Relaxed structures: amorphous La2Sn2O7 on GaN

The learned potential PET-MAD made the insulator by melting and quenching. DFT then relaxed each cell, the stacks only partly.

A periodic stack with two interfaces, and hydrogen caps where the channel is cut (Ga120H18La20N120O79Sn20), relaxed in r2SCAN:
377
Lattice="9.5674 5.5237 0 -9.5674 5.5237 0 0 0 47.7803" pbc="T T T"
Ga -1.55 2.734 0.047
Ga -6.367 5.486 0.002
Ga 1.646 2.736 0.092
Ga -3.143 5.473 0.082
Ga -4.74 8.291 0.129
Ga 0.042 11.013 0.056
N -1.53 4.578 0.632
N 1.649 4.583 0.65
N 4.814 4.618 0.646
N 0.014 7.3 0.602
N 6.408 7.344 0.633
N 3.179 7.353 0.585
N -1.562 10.063 0.6
N 0.04 1.814 0.677
N -4.764 4.577 0.658
N -6.335 7.336 0.67
N -3.157 7.332 0.666
N 1.627 10.099 0.653
Ga 0.003 1.836 2.614
Ga -4.785 4.598 2.596
Ga -1.579 4.603 2.589
Ga 1.599 4.609 2.594
Ga 4.786 4.614 2.599
Ga -6.374 7.356 2.613
Ga -3.175 7.363 2.604
Ga 0.002 7.357 2.551
Ga 3.181 7.367 2.554
Ga 6.379 7.362 2.582
Ga -1.593 10.112 2.565
Ga 1.601 10.118 2.592
N 0 0 3.237
N -4.784 2.762 3.237
N -1.595 2.762 3.237
N 1.595 2.762 3.237
N 4.784 2.762 3.237
N -6.378 5.524 3.237
N -3.189 5.524 3.237
N 0 5.524 3.237
N 3.189 5.524 3.237
N 6.378 5.524 3.237
N -1.595 8.286 3.237
N 1.595 8.286 3.237
Ga 0 0 5.194
Ga -4.784 2.762 5.194
Ga -1.595 2.762 5.194
Ga 1.595 2.762 5.194
Ga 4.784 2.762 5.194
Ga -6.378 5.524 5.194
Ga -3.189 5.524 5.194
Ga 0 5.524 5.194
Ga 3.189 5.524 5.194
Ga 6.378 5.524 5.194
Ga -1.595 8.286 5.194
Ga 1.595 8.286 5.194
N -3.189 1.841 5.834
N 0 1.841 5.834
N 3.189 1.841 5.834
N -7.973 4.603 5.834
N -4.784 4.603 5.834
N -1.595 4.603 5.834
N 1.595 4.603 5.834
N 4.784 4.603 5.834
N 7.973 4.603 5.834
N -3.189 7.365 5.834
N 0 7.365 5.834
N 3.189 7.365 5.834
Ga -3.189 1.841 7.792
Ga 0 1.841 7.792
Ga 3.189 1.841 7.792
Ga -7.973 4.603 7.792
Ga -4.784 4.603 7.792
Ga -1.595 4.603 7.792
Ga 1.595 4.603 7.792
Ga 4.784 4.603 7.792
Ga 7.973 4.603 7.792
Ga -3.189 7.365 7.792
Ga 0 7.365 7.792
Ga 3.189 7.365 7.792
N 0 0 8.432
N -4.784 2.762 8.432
N -1.595 2.762 8.432
N 1.595 2.762 8.432
N 4.784 2.762 8.432
N -6.378 5.524 8.432
N -3.189 5.524 8.432
N 0 5.524 8.432
N 3.189 5.524 8.432
N 6.378 5.524 8.432
N -1.595 8.286 8.432
N 1.595 8.286 8.432
Ga 0 0 10.389
Ga -4.784 2.762 10.389
Ga -1.595 2.762 10.389
Ga 1.595 2.762 10.389
Ga 4.784 2.762 10.389
Ga -6.378 5.524 10.389
Ga -3.189 5.524 10.389
Ga 0 5.524 10.389
Ga 3.189 5.524 10.389
Ga 6.378 5.524 10.389
Ga -1.595 8.286 10.389
Ga 1.595 8.286 10.389
N -3.189 1.841 11.029
N 0 1.841 11.029
N 3.189 1.841 11.029
N -7.973 4.603 11.029
N -4.784 4.603 11.029
N -1.595 4.603 11.029
N 1.595 4.603 11.029
N 4.784 4.603 11.029
N 7.973 4.603 11.029
N -3.189 7.365 11.029
N 0 7.365 11.029
N 3.189 7.365 11.029
H -3.189 1.841 12.049
H 0 1.841 12.049
H 3.189 1.841 12.049
H -7.973 4.603 12.049
H -1.595 4.603 12.049
H 4.784 4.603 12.049
H -3.189 7.365 12.049
H 0 7.365 12.049
H 3.189 7.365 12.049
H -3.189 1.841 16.009
H 0 1.841 16.009
H 3.189 1.841 16.009
H -7.973 4.603 16.009
H -1.595 4.603 16.009
H 4.784 4.603 16.009
H -3.189 7.365 16.009
H 0 7.365 16.009
H 3.189 7.365 16.009
N -3.189 1.841 17.029
N 0 1.841 17.029
N 3.189 1.841 17.029
N -7.973 4.603 17.029
N -4.784 4.603 17.029
N -1.595 4.603 17.029
N 1.595 4.603 17.029
N 4.784 4.603 17.029
N 7.973 4.603 17.029
N -3.189 7.365 17.029
N 0 7.365 17.029
N 3.189 7.365 17.029
Ga 0 0 17.669
Ga -4.784 2.762 17.669
Ga -1.595 2.762 17.669
Ga 1.595 2.762 17.669
Ga 4.784 2.762 17.669
Ga -6.378 5.524 17.669
Ga -3.189 5.524 17.669
Ga 0 5.524 17.669
Ga 3.189 5.524 17.669
Ga 6.378 5.524 17.669
Ga -1.595 8.286 17.669
Ga 1.595 8.286 17.669
N 0 0 19.626
N -4.784 2.762 19.626
N -1.595 2.762 19.626
N 1.595 2.762 19.626
N 4.784 2.762 19.626
N -6.378 5.524 19.626
N -3.189 5.524 19.626
N 0 5.524 19.626
N 3.189 5.524 19.626
N 6.378 5.524 19.626
N -1.595 8.286 19.626
N 1.595 8.286 19.626
Ga -3.189 1.841 20.266
Ga 0 1.841 20.266
Ga 3.189 1.841 20.266
Ga -7.973 4.603 20.266
Ga -4.784 4.603 20.266
Ga -1.595 4.603 20.266
Ga 1.595 4.603 20.266
Ga 4.784 4.603 20.266
Ga 7.973 4.603 20.266
Ga -3.189 7.365 20.266
Ga 0 7.365 20.266
Ga 3.189 7.365 20.266
N -3.189 1.841 22.223
N 0 1.841 22.223
N 3.189 1.841 22.223
N -7.973 4.603 22.223
N -4.784 4.603 22.223
N -1.595 4.603 22.223
N 1.595 4.603 22.223
N 4.784 4.603 22.223
N 7.973 4.603 22.223
N -3.189 7.365 22.223
N 0 7.365 22.223
N 3.189 7.365 22.223
Ga 0 0 22.863
Ga -4.784 2.762 22.863
Ga -1.595 2.762 22.863
Ga 1.595 2.762 22.863
Ga 4.784 2.762 22.863
Ga -6.378 5.524 22.863
Ga -3.189 5.524 22.863
Ga 0 5.524 22.863
Ga 3.189 5.524 22.863
Ga 6.378 5.524 22.863
Ga -1.595 8.286 22.863
Ga 1.595 8.286 22.863
N 0 0 24.82
N -4.784 2.762 24.82
N -1.595 2.762 24.82
N 1.595 2.762 24.82
N 4.784 2.762 24.82
N -6.378 5.524 24.82
N -3.189 5.524 24.82
N 0 5.524 24.82
N 3.189 5.524 24.82
N 6.378 5.524 24.82
N -1.595 8.286 24.82
N 1.595 8.286 24.82
Ga 0.004 1.837 25.424
Ga -1.61 4.603 25.411
Ga 1.613 4.604 25.419
Ga -7.97 4.613 25.487
Ga -4.793 4.6 25.486
Ga 4.777 4.607 25.49
Ga 7.968 4.61 25.505
Ga -6.378 7.362 25.46
Ga -3.183 7.375 25.5
Ga -0.009 7.4 25.479
Ga 3.183 7.368 25.486
Ga 6.352 7.361 25.462
N -0.014 1.865 27.331
N 3.159 1.866 27.39
N -7.989 4.649 27.449
N -4.812 4.623 27.433
N -1.612 4.629 27.377
N 1.591 4.655 27.362
N 3.12 7.386 27.42
N 6.287 7.393 27.393
N 4.737 4.628 27.453
N 7.95 4.654 27.471
N -3.186 7.396 27.463
N -0.06 7.422 27.507
Ga -0.012 5.548 27.75
Ga -1.633 2.751 27.893
Ga -0.006 0.072 28.047
Ga 1.565 2.799 27.991
Ga 4.743 2.774 28.047
Ga -3.201 5.532 28.047
Ga -6.392 5.571 28.096
Ga 3.148 5.565 28.116
Ga 6.321 5.576 28.09
Ga 1.571 8.346 28.125
Ga 4.689 8.304 28.129
Ga -1.659 8.369 28.262
O -1.684 2.625 29.679
O 1.399 3.08 29.746
O 0.013 0.318 29.932
O -3.175 5.39 29.89
O 6.248 5.545 29.945
O -4.849 8.163 29.879
O 4.454 8.222 29.949
O 1.552 8.487 29.949
O 3.054 5.591 29.965
O -6.318 5.709 29.952
O -1.712 8.667 30.092
Sn -4.618 6.364 30.83
Sn -0.034 2.401 30.856
Sn 7.928 5.05 30.956
Sn 2.649 7.256 31.039
La -3.274 3.118 31.294
La 4.68 4.376 31.508
O -0.832 4.119 31.613
La -7.831 5.12 31.761
O -1.435 1.344 31.974
O 0.945 6.534 32.181
O 4.251 6.702 32.24
O -0.295 9.7 32.231
O 1.417 2.117 32.295
O -4.715 4.925 32.309
O -3.911 7.526 32.314
O 6.704 4.645 32.602
La -1.515 7.896 32.638
O 2.522 8.654 32.611
Sn 0.275 4.863 33.005
Sn 4.091 8.146 33.676
O -3.502 2.673 33.996
O 1.824 4.344 34.155
O -1.108 5.732 34.204
O -8.832 5.828 34.189
Sn 1.408 2.332 34.338
La -4.244 6.205 34.35
La 7.786 6.328 34.284
O -0.565 3.043 34.356
O -6.406 6.886 34.659
O -2.627 8.062 34.89
O -5.785 4.244 34.991
O 3.68 7.004 35.253
Sn -7.484 5.248 35.6
Sn -1.445 4.286 35.758
La 1.491 6.76 35.824
O 1.052 9.129 36.168
O 1.085 1.716 36.321
O -3.262 5.063 36.295
O 7.309 5.274 36.527
La -4.466 2.894 36.599
O -2.1 2.595 36.714
Sn -2.599 8.868 36.659
O -0.05 5.168 36.827
O -6.711 5.526 37.48
O -4.377 8.414 37.476
O 2.36 7.236 37.881
O -1.337 8.183 37.998
Sn 1.927 1.804 38.11
O 2.299 3.844 38.222
La 7.587 6.632 38.622
La 0.823 9.412 38.56
La -4.276 6.094 38.677
O -4.358 2.919 38.925
O 4.939 5.744 38.916
O 0.43 0.847 39.048
Sn 4.204 3.811 39.048
La 0.383 5.18 39.107
O -6.129 7.392 39.426
Sn 3.598 7.275 39.453
O -2.081 5.896 39.708
O 0.264 7.511 39.962
O 2.643 9.009 40.071
O -0.495 3.445 40.178
Sn -1.715 7.905 40.19
O -3.691 8.146 40.182
O -1.428 9.94 40.224
O 2.434 6.279 40.749
O -4.835 5.361 40.791
O -2.407 1.567 40.898
O 3.985 4.171 40.981
La -2.858 3.966 41.093
La 0.043 1.674 41.595
La 6.048 5.134 41.624
Sn -6.391 4.409 41.764
Sn 1.015 7.202 41.85
O -7.365 6.117 42.031
La -5.451 7.605 41.974
O -0.984 7.403 42.262
O -5.09 3.312 42.771
O 1.589 8.881 42.755
O -2.042 4.015 43.152
O 6.518 3.84 43.485
O 1.265 6.027 43.501
O -4.039 6.451 43.469
O -0.99 0.824 43.595
O 0.725 3.025 43.569
O 4.957 6.156 43.584
O 3.497 3.589 43.842
La -1.43 5.91 44.301
La -3.14 2.305 44.378
La -0.746 9.491 44.424
La 3.008 7.707 44.547
Sn 1.807 4.364 44.693
Sn 5.07 4.494 44.784
Sn 0.112 1.783 45.047
Sn -4.71 6.448 45.261
O 0.257 5.198 45.849
O -1.557 7.974 45.844
O 3.264 5.373 45.851
O 6.434 5.446 45.909
O -6.293 5.568 45.926
O 4.792 8.229 45.941
O 1.371 8.407 45.876
O -1.425 2.652 45.978
O 1.637 2.717 46.013
O -3.151 5.457 46.003
O -9.441 5.568 45.987
O -4.623 8.301 46.038
Ga 0.075 5.465 47.694
Ga 6.429 5.504 47.748
Ga -1.575 8.197 47.674
Ga 1.555 8.283 47.685
Ga 3.219 5.508 47.762
Ga 4.803 8.27 47.762
